Relaxed structures: P6/mmm HfB2(10-11) on Fm-3m Ca(110)

6 cells of HfB2(10-11) on 4 of Ca(110), with [1-210] along [1-1-1]; the film is strained by +2.9% and +2.4% in the plane and −0.3% along its normal. The learned potential PET-MAD placed the film on the substrate, for up to three pairs of terminations. DFT then relaxed up to 6 Å on each side of the interface, with the rest of the substrate held and the rest of the film rigid, and the same atoms of each slab alone.

The interface (72 B, 24 Ca and 36 Hf atoms), relaxed in r2SCAN+rVV10:
132
Lattice="7.8559 5.555 0 -7.8559 5.555 0 0 0 35.84" pbc="T T F"
Ca -1.97 2.772 6.561
Ca 1.958 2.772 6.561
Ca -1.97 8.327 6.561
Ca 1.958 8.327 6.561
Ca -3.929 5.549 8.452
Ca -0.001 5.549 8.452
Ca 3.927 5.549 8.452
Ca -0.001 11.104 8.452
Ca -1.958 2.778 10.386
Ca 1.97 2.779 10.386
Ca -1.958 8.333 10.386
Ca 1.97 8.334 10.386
Ca -3.94 5.555 12.431
Ca 0.081 5.707 12.412
Ca 3.926 5.606 12.492
Ca 0.022 10.891 12.492
Ca -1.681 2.85 13.911
Ca -2.103 8.244 14.223
Ca 1.56 7.899 15.908
Ca 0.46 1.006 16.042
Ca 2.556 3.524 15.967
Ca -3.958 4.631 16.093
Ca 5.197 5.584 16.1
Ca -0.861 5.659 16.085
B 4.327 3.944 18.11
B 0.427 6.691 18.145
B 3.043 8.55 18.139
B 1.74 2.052 18.156
B -2.211 4.845 18.163
B 6.96 5.761 18.16
Hf -1.045 8.769 18.435
Hf -2.348 2.305 18.466
Hf 0.276 4.103 18.527
Hf -6.275 5.037 18.531
Hf 2.867 5.981 18.502
Hf -3.668 6.922 18.476
B 2.707 3.453 18.743
B 1.403 8.076 18.741
B 0.099 1.584 18.759
B -3.838 4.386 18.767
B 5.322 5.314 18.761
B -1.212 6.224 18.752
B -0.57 2.526 20.212
B 2.051 4.383 20.218
B -4.495 5.316 20.221
B 4.666 6.244 20.212
B -1.876 7.17 20.193
B 0.733 9.008 20.206
Hf 1.886 1.844 20.579
Hf 4.501 3.699 20.561
Hf -2.044 4.625 20.579
Hf 7.118 5.545 20.577
Hf 0.575 6.473 20.576
Hf 3.189 8.326 20.571
B -2.215 2.083 20.911
B 0.407 3.928 20.928
B -6.141 4.855 20.93
B 3.025 5.787 20.922
B -3.521 6.716 20.911
B -0.907 8.564 20.898
B -2.87 3.01 22.349
B -4.176 7.642 22.348
B -1.563 9.491 22.345
B -0.252 4.862 22.353
B -6.8 5.787 22.353
B 2.367 6.714 22.352
Hf -0.42 2.319 22.704
Hf 2.204 4.171 22.704
Hf -4.343 5.098 22.704
Hf 4.82 6.022 22.701
Hf -1.727 6.951 22.698
Hf 0.889 8.799 22.701
B 2.037 1.626 23.056
B 4.655 3.478 23.056
B -1.891 4.403 23.056
B 7.274 5.329 23.056
B 0.727 6.255 23.056
B 3.346 8.107 23.056
B 1.376 2.561 24.474
B 3.995 4.412 24.474
B -2.552 5.338 24.474
B 6.614 6.264 24.474
B 0.067 7.19 24.474
B 2.686 9.041 24.474
Hf -2.713 2.789 24.824
Hf -0.094 4.64 24.824
Hf -6.641 5.566 24.824
Hf 2.524 6.492 24.824
Hf -4.022 7.418 24.824
Hf -1.404 9.269 24.824
B -0.263 2.102 25.172
B 2.355 3.954 25.172
B -4.191 4.88 25.172
B 4.974 5.806 25.172
B -1.573 6.731 25.172
B 1.046 8.583 25.172
B -0.923 3.034 26.615
B 1.695 4.885 26.615
B -4.851 5.811 26.615
B 4.314 6.737 26.615
B -2.233 7.663 26.615
B 0.386 9.514 26.615
Hf 1.521 2.353 26.914
Hf 4.14 4.205 26.914
Hf -2.407 5.131 26.914
Hf 6.758 6.057 26.914
Hf 0.212 6.983 26.914
Hf 2.83 8.834 26.914
B -2.575 2.593 27.305
B 0.044 4.444 27.305
B -6.503 5.37 27.305
B 2.663 6.296 27.305
B -3.884 7.222 27.305
B -1.265 9.073 27.305
B 0.675 0.775 28.841
B 3.293 2.627 28.841
B -3.253 3.553 28.841
B 5.912 4.479 28.841
B -0.635 5.405 28.841
B 1.984 7.256 28.841
Hf -0.796 2.857 29.033
Hf 1.822 4.709 29.033
Hf -4.724 5.634 29.033
Hf 4.441 6.56 29.033
Hf -2.106 7.486 29.033
Hf 0.513 9.338 29.033
B 1.61 2.231 29.292
B 4.229 4.082 29.292
B -2.318 5.008 29.292
B 6.847 5.934 29.292
B 0.301 6.86 29.292
B 2.919 8.712 29.292

The strained slab of P6/mmm HfB2(10-11) alone (72 B and 36 Hf atoms), relaxed in r2SCAN+rVV10:
108
Lattice="7.8559 5.555 0 -7.8559 5.555 0 0 0 25.6" pbc="T T F"
B 1.799 1.956 7.245
B 4.418 3.808 7.245
B -2.129 4.734 7.245
B 7.036 5.66 7.245
B 0.49 6.585 7.245
B 3.108 8.437 7.245
Hf -2.368 2.294 7.494
Hf 0.251 4.146 7.494
Hf -6.296 5.072 7.494
Hf 2.869 5.997 7.494
Hf -3.677 6.923 7.494
Hf -1.059 8.775 7.494
B 0.113 1.57 7.735
B 2.731 3.422 7.735
B -3.816 4.348 7.735
B 5.35 5.273 7.735
B -1.197 6.199 7.735
B 1.422 8.051 7.735
B -0.576 2.539 9.225
B 2.043 4.391 9.225
B -4.503 5.317 9.225
B 4.662 6.242 9.225
B -1.885 7.168 9.225
B 0.734 9.02 9.225
Hf 1.876 1.849 9.638
Hf 4.495 3.7 9.638
Hf -2.052 4.626 9.638
Hf 7.113 5.552 9.638
Hf 0.567 6.478 9.638
Hf 3.185 8.33 9.638
B -2.222 2.091 9.938
B 0.396 3.942 9.938
B -6.15 4.868 9.938
B 3.015 5.794 9.938
B -3.532 6.72 9.938
B -0.913 8.572 9.938
B -2.876 3.015 11.389
B -0.258 4.866 11.389
B -6.804 5.792 11.389
B 2.361 6.718 11.389
B -4.186 7.644 11.389
B -1.567 9.495 11.389
Hf -0.431 2.335 11.732
Hf 2.188 4.187 11.732
Hf -4.359 5.113 11.732
Hf 4.806 6.038 11.732
Hf -1.74 6.964 11.732
Hf 0.878 8.816 11.732
B 2.028 1.634 12.092
B 4.647 3.486 12.092
B -1.899 4.411 12.092
B 7.266 5.337 12.092
B 0.719 6.263 12.092
B 3.338 8.115 12.092
B 1.368 2.568 13.51
B 3.987 4.42 13.51
B -2.56 5.346 13.51
B 6.605 6.272 13.51
B 0.059 7.198 13.51
B 2.677 9.049 13.51
Hf -2.721 2.796 13.861
Hf -0.103 4.648 13.861
Hf -6.649 5.574 13.861
Hf 2.516 6.5 13.861
Hf -4.031 7.426 13.861
Hf -1.412 9.277 13.861
B -0.271 2.11 14.209
B 2.347 3.962 14.209
B -4.199 4.887 14.209
B 4.966 5.813 14.209
B -1.581 6.739 14.209
B 1.038 8.591 14.209
B -0.931 3.041 15.651
B 1.687 4.893 15.651
B -4.859 5.819 15.651
B 4.306 6.745 15.651
B -2.241 7.671 15.651
B 0.378 9.522 15.651
Hf 1.513 2.361 15.95
Hf 4.131 4.213 15.95
Hf -2.415 5.139 15.95
Hf 6.75 6.065 15.95
Hf 0.204 6.99 15.95
Hf 2.822 8.842 15.95
B -2.583 2.6 16.342
B 0.036 4.452 16.342
B -6.511 5.378 16.342
B 2.654 6.304 16.342
B -3.892 7.23 16.342
B -1.274 9.081 16.342
B 0.666 0.783 17.877
B 3.285 2.635 17.877
B -3.262 3.561 17.877
B 5.904 4.487 17.877
B -0.643 5.412 17.877
B 1.976 7.264 17.877
Hf -0.804 2.865 18.069
Hf 1.814 4.716 18.069
Hf -4.732 5.642 18.069
Hf 4.433 6.568 18.069
Hf -2.114 7.494 18.069
Hf 0.505 9.345 18.069
B 1.602 2.239 18.329
B 4.22 4.09 18.329
B -2.326 5.016 18.329
B 6.839 5.942 18.329
B 0.292 6.868 18.329
B 2.911 8.719 18.329
